Relaxed point defects in RuIr2 (Immm)

Each is one defect in a periodic cell, named by the atoms that it adds and removes. Nearby atoms may have rearranged, and its site needn't be the most stable one. Unless it was free, the lattice is the bulk crystal's, which may come from another functional.

One Ir vacancy (Ir31Ru16), relaxed in r2SCAN:
47
Lattice="-5.4013 7.6451 0 -5.4013 -7.6451 0 5.4013 0 8.1142" pbc="T T T"
Ru -2.701 -3.823 0.021
Ru -8.109 0 0.002
Ru -2.693 0 0.002
Ru -2.701 3.823 0.021
Ir -6.753 -1.915 1.332
Ir -4.05 -1.915 1.332
Ir -6.753 1.915 1.332
Ir -4.05 1.915 1.332
Ir -4.066 -5.77 1.353
Ir -1.335 -1.875 1.353
Ir -1.335 1.875 1.353
Ir -4.066 5.77 1.353
Ir -5.401 -3.847 2.699
Ir -2.701 -3.823 2.698
Ir -8.108 0 2.698
Ir -5.401 0 2.71
Ir -2.695 0 2.698
Ir -5.401 3.847 2.699
Ir -2.701 3.823 2.698
Ru -6.745 -1.917 4.044
Ru -4.058 -1.917 4.044
Ru -1.345 -1.894 4.038
Ru 1.345 -1.894 4.038
Ru -6.745 1.917 4.044
Ru -4.058 1.917 4.044
Ru -1.345 1.894 4.038
Ru 1.345 1.894 4.038
Ir -2.701 -3.823 5.348
Ir 0 0 5.348
Ir -2.701 3.823 5.348
Ir 0 -3.822 5.392
Ir -5.401 0 5.414
Ir -2.688 0 5.375
Ir 2.688 0 5.375
Ir 0 3.822 5.392
Ir -1.356 -5.722 6.769
Ir -4.046 -1.923 6.769
Ir -1.354 -1.921 6.759
Ir 1.354 -1.921 6.759
Ir -4.046 1.923 6.769
Ir -1.354 1.921 6.759
Ir 1.354 1.921 6.759
Ir -1.356 5.722 6.769
Ru 0 -3.832 8.104
Ru -5.401 0 8.098
Ru 0 0 8.079
Ru 0 3.832 8.104
